Relaxed point defects in Sb3AsS6 (Pmc21)

Each is one defect in a periodic cell, named by the atoms that it adds and removes. Nearby atoms may have rearranged, and its site needn't be the most stable one. Unless it was free, the lattice is the bulk crystal's, which may come from another functional.

Pd in place of one Sb atom (As6PdS36Sb17, charge -1), relaxed in r2SCAN+rVV10:
60
Lattice="0 -11.0605 0 -11.2973 0 0 0 0 -11.5285" pbc="T T T"
Sb -11.283 -10.187 -11.472
S -0.032 -4.395 -11.456
S -7.553 -4.223 -11.369
S -3.779 -4.24 -11.389
S -5.65 -8.983 -10.453
S -9.353 -8.93 -10.449
S -1.921 -8.923 -10.431
Sb -9.34 -2.488 -10.187
Sb -5.633 -2.54 -10.229
Sb -1.878 -2.442 -10.24
S -7.544 -0.731 -9.619
S -3.753 -0.74 -9.597
S -0.013 -0.68 -9.51
S -5.631 -6.079 -8.705
S -9.625 -6.278 -8.56
S -1.62 -6.294 -8.57
Sb -3.65 -7.929 -7.975
Sb -7.644 -7.879 -7.897
Pd -11.277 -7.779 -7.76
S -7.902 -3.45 -7.737
S -3.522 -3.638 -7.622
S -0.041 -3.479 -7.635
S -5.58 -9.695 -6.812
S -9.635 -9.293 -6.844
S -1.686 -9.237 -6.838
As -5.286 -5.001 -6.794
As -1.726 -4.834 -6.786
As -9.479 -4.705 -6.836
Sb -7.577 -0.955 -5.912
S -3.872 -6.655 -5.822
Sb -3.771 -0.892 -5.774
S -7.497 -6.812 -5.681
Sb -0.046 -0.871 -5.722
S -11.287 -6.644 -5.049
S -5.694 -2.279 -4.938
S -1.868 -2.205 -4.663
S -9.469 -2.122 -4.672
Sb -5.651 -8.865 -4.49
Sb -1.665 -8.368 -4.462
Sb -9.414 -8.271 -4.547
S -7.552 -10.444 -3.94
S -3.778 -10.495 -3.803
S -0.025 -10.232 -3.82
S -9.379 -4.992 -2.783
S -5.68 -4.998 -2.788
S -1.967 -5.01 -2.785
Sb -7.568 -3.153 -2.069
Sb -3.806 -3.218 -2.108
Sb -0.026 -3.197 -2.087
S -7.524 -7.637 -1.811
S -3.847 -7.639 -1.778
S -0.044 -7.599 -1.633
As -5.68 -6.421 -0.983
S -9.479 -1.493 -1.002
S -1.852 -1.493 -1
As -9.476 -6.291 -0.927
As -1.892 -6.274 -0.901
S -5.655 -1.511 -0.946
Sb -7.527 -10.158 -0.101
Sb -3.753 -10.146 -0.079

Pd in place of one Sb atom (As6PdS36Sb17, charge +1), loosely relaxed in r2SCAN+rVV10:
60
Lattice="0 -11.0605 0 -11.2973 0 0 0 0 -11.5285" pbc="T T T"
Sb -11.289 -10.163 -11.494
Sb -3.744 -10.122 -11.527
S -7.564 -4.252 -11.433
S -0.011 -4.308 -11.444
S -3.788 -4.237 -11.424
S -9.42 -8.861 -10.432
S -5.65 -8.902 -10.447
S -1.871 -8.879 -10.4
Sb -9.384 -2.463 -10.254
Sb -5.635 -2.509 -10.267
Sb -1.86 -2.469 -10.278
S -7.544 -0.715 -9.6
S -3.766 -0.741 -9.586
S -0.01 -0.697 -9.541
S -5.664 -6.074 -8.605
S -9.634 -6.241 -8.359
S -1.599 -6.241 -8.388
Sb -7.604 -7.884 -7.861
Sb -3.702 -7.904 -7.938
S -7.885 -3.442 -7.676
S -3.549 -3.656 -7.611
S -0.042 -3.425 -7.555
Pd -11.296 -7.771 -7.547
S -5.564 -9.61 -6.805
S -9.64 -9.335 -6.781
S -1.721 -9.271 -6.772
As -5.3 -4.984 -6.683
As -9.484 -4.594 -6.665
As -1.762 -4.72 -6.621
Sb -7.595 -1.012 -6.017
S -3.861 -6.667 -5.751
Sb -3.731 -0.855 -5.836
Sb -0.046 -0.933 -5.798
S -7.5 -6.887 -5.594
S -11.291 -6.871 -5.43
S -5.673 -2.149 -4.912
S -1.89 -2.197 -4.692
S -9.446 -2.1 -4.687
Sb -5.669 -8.668 -4.511
Sb -9.341 -8.5 -4.407
Sb -1.758 -8.605 -4.306
S -7.544 -10.384 -3.999
S -3.713 -10.42 -3.861
S -0.012 -10.342 -3.788
S -9.432 -4.983 -2.857
S -5.662 -4.973 -2.849
S -1.923 -4.988 -2.819
Sb -3.787 -3.19 -2.129
Sb -0.034 -3.17 -2.097
Sb -7.563 -3.136 -2.105
S -7.532 -7.598 -1.827
S -3.799 -7.615 -1.792
S -0.067 -7.593 -1.778
As -9.439 -6.291 -1.008
As -5.667 -6.334 -1.019
As -1.911 -6.317 -0.963
S -9.437 -1.451 -1.029
S -5.671 -1.477 -0.981
S -1.881 -1.471 -1.009
Sb -7.556 -10.138 -0.019

Pd in place of one Sb atom (As6PdS36Sb17, charge -3), relaxed in r2SCAN+rVV10:
60
Lattice="0 -11.0605 0 -11.2973 0 0 0 0 -11.5285" pbc="T T T"
Sb -7.572 -10.199 -11.524
Sb -3.838 -10.169 -11.501
S -7.7 -4.281 -11.397
S -0.058 -4.281 -11.434
S -3.944 -4.175 -11.436
S -9.504 -8.851 -10.608
S -1.965 -8.928 -10.404
S -5.705 -8.958 -10.343
Sb -5.907 -2.576 -10.253
Sb -9.623 -2.531 -10.28
Sb -2.099 -2.505 -10.174
S -3.897 -0.746 -9.592
S -0.13 -0.706 -9.558
S -7.671 -0.767 -9.544
S -9.406 -6.153 -8.615
S -5.535 -5.989 -8.643
S -1.765 -5.974 -8.596
Sb -3.615 -7.623 -7.882
Sb -7.501 -8.075 -7.84
Sb -11.111 -8.018 -7.808
S -7.602 -3.554 -7.555
S -11.134 -3.372 -7.616
S -3.3 -3.178 -7.586
S -9.252 -9.566 -6.901
S -5.572 -9.634 -6.788
As -9.445 -4.763 -6.809
As -1.742 -4.557 -6.791
S -1.778 -9.591 -6.691
As -5.931 -5.029 -6.649
S -7.378 -6.628 -5.791
Sb -7.45 -0.822 -5.801
Sb -3.633 -0.834 -5.776
S -11.127 -6.849 -5.639
S -3.689 -6.689 -5.65
Sb -11.101 -0.53 -5.569
S -5.569 -2.166 -4.792
S -9.336 -2.064 -4.646
S -1.689 -1.915 -4.585
Sb -1.583 -8.332 -4.545
Sb -5.531 -8.757 -4.436
S -7.386 -10.426 -3.779
S -3.714 -10.351 -3.746
S -10.97 -9.97 -3.632
Pd -8.945 -8.691 -3.054
S -9.599 -5.031 -3.037
S -5.79 -4.964 -2.883
S -2.045 -4.882 -2.78
Sb -7.718 -3.271 -2.119
Sb -0.101 -3.209 -2.103
Sb -3.885 -2.982 -2.076
S -7.008 -8.102 -1.89
S -0.561 -7.631 -1.808
S -3.836 -7.507 -1.741
As -9.72 -6.86 -1.586
As -5.738 -6.326 -1.078
S -5.833 -1.48 -0.968
S -9.535 -1.445 -0.987
S -2.003 -1.45 -1.003
As -2.111 -6.193 -0.895
Sb -0.093 -10.231 -0.014

Pd in place of one Sb atom (As6PdS36Sb17, charge -2, atomic moments summing to 0.8 μB), loosely relaxed in r2SCAN+rVV10:
60
Lattice="0 -11.0605 0 -11.2973 0 0 0 0 -11.5285" pbc="T T T"
S -7.522 -4.196 -11.364
S -0.038 -4.238 -11.387
S -5.672 -8.883 -10.571
S -9.146 -8.728 -10.402
S -2.194 -8.617 -10.421
Sb -5.751 -2.436 -10.269
Pd -0.041 -9.442 -10.245
Sb -9.455 -2.39 -10.25
Sb -1.84 -2.294 -10.2
S -7.547 -0.694 -9.637
S -0.043 -0.671 -9.577
S -3.741 -0.609 -9.569
S -5.608 -6.088 -8.653
S -9.363 -6.14 -8.58
S -1.879 -6.127 -8.556
Sb -11.274 -7.983 -7.897
Sb -7.536 -7.956 -7.921
Sb -3.715 -7.91 -7.935
S -7.491 -3.512 -7.588
S -3.714 -3.505 -7.554
S -11.261 -3.574 -7.54
S -9.404 -9.616 -6.79
S -1.841 -9.598 -6.766
As -5.578 -4.779 -6.809
S -5.632 -9.69 -6.72
As -9.355 -4.814 -6.737
As -1.81 -4.821 -6.69
Sb -7.549 -0.903 -5.817
Sb -3.769 -0.913 -5.802
Sb -11.295 -0.916 -5.749
S -7.501 -6.869 -5.643
S -3.759 -6.859 -5.634
S -11.283 -6.797 -5.622
S -9.417 -2.201 -4.694
S -5.663 -2.16 -4.72
S -1.896 -2.187 -4.685
Sb -9.327 -8.581 -4.468
Sb -5.583 -8.585 -4.516
Sb -1.806 -8.567 -4.494
S -11.279 -10.38 -3.814
S -7.535 -10.389 -3.849
S -3.721 -10.367 -3.842
S -5.671 -4.992 -2.87
S -1.844 -4.984 -2.86
S -9.418 -5.015 -2.769
Sb -11.289 -3.203 -2.081
Sb -7.609 -3.161 -2.071
Sb -3.718 -3.143 -2.148
S -7.828 -7.754 -1.897
S -0.039 -7.712 -1.782
S -3.675 -7.544 -1.849
As -9.473 -6.505 -0.976
As -1.782 -6.355 -1.014
As -5.343 -6.119 -0.97
S -9.465 -1.466 -1.007
S -5.623 -1.491 -1.018
S -1.933 -1.511 -1.014
Sb -7.573 -10.005 -0.193
Sb -3.74 -10.097 -0.032
S -3.857 -4.443 -0.013

Pd in place of one Sb atom (As6PdS36Sb17, atomic moments summing to 0.8 μB), loosely relaxed in r2SCAN+rVV10:
60
Lattice="0 -11.0605 0 -11.2973 0 0 0 0 -11.5285" pbc="T T T"
Sb -11.288 -10.165 -11.493
S -0.02 -4.313 -11.439
S -7.566 -4.241 -11.415
S -3.783 -4.235 -11.417
S -5.649 -8.914 -10.458
S -9.396 -8.878 -10.445
S -1.89 -8.891 -10.412
Sb -5.632 -2.507 -10.256
Sb -1.864 -2.465 -10.267
Sb -9.379 -2.462 -10.237
S -7.54 -0.713 -9.623
S -3.766 -0.733 -9.599
S -0.015 -0.688 -9.534
S -5.652 -6.078 -8.632
S -9.632 -6.258 -8.418
S -1.606 -6.257 -8.447
Sb -7.62 -7.881 -7.854
Sb -3.664 -7.915 -7.931
S -7.889 -3.436 -7.701
Pd -11.293 -7.757 -7.571
S -3.549 -3.644 -7.611
S -0.039 -3.439 -7.587
S -5.564 -9.646 -6.801
S -9.639 -9.319 -6.785
S -1.71 -9.263 -6.772
As -5.305 -4.991 -6.719
As -1.755 -4.759 -6.685
As -9.479 -4.634 -6.73
Sb -7.589 -0.995 -5.973
S -3.859 -6.665 -5.759
Sb -3.748 -0.873 -5.805
Sb -0.047 -0.907 -5.766
S -7.492 -6.864 -5.607
S -11.291 -6.799 -5.263
S -5.684 -2.202 -4.911
S -1.879 -2.201 -4.676
S -9.457 -2.109 -4.683
Sb -5.66 -8.74 -4.503
Sb -9.36 -8.442 -4.436
Sb -1.723 -8.506 -4.342
S -7.542 -10.408 -3.973
S -3.742 -10.446 -3.845
S -0.015 -10.304 -3.793
S -9.421 -4.985 -2.834
S -5.67 -4.975 -2.83
S -1.93 -4.989 -2.807
Sb -3.793 -3.19 -2.123
Sb -0.026 -3.172 -2.092
Sb -7.567 -3.139 -2.098
S -7.531 -7.592 -1.821
S -3.818 -7.604 -1.79
S -0.069 -7.594 -1.743
As -9.438 -6.292 -0.987
As -5.669 -6.338 -0.998
S -9.447 -1.453 -1.024
S -5.67 -1.488 -0.978
S -1.877 -1.474 -1.007
As -1.916 -6.305 -0.946
Sb -7.546 -10.128 -0.054
Sb -3.748 -10.122 -0.028
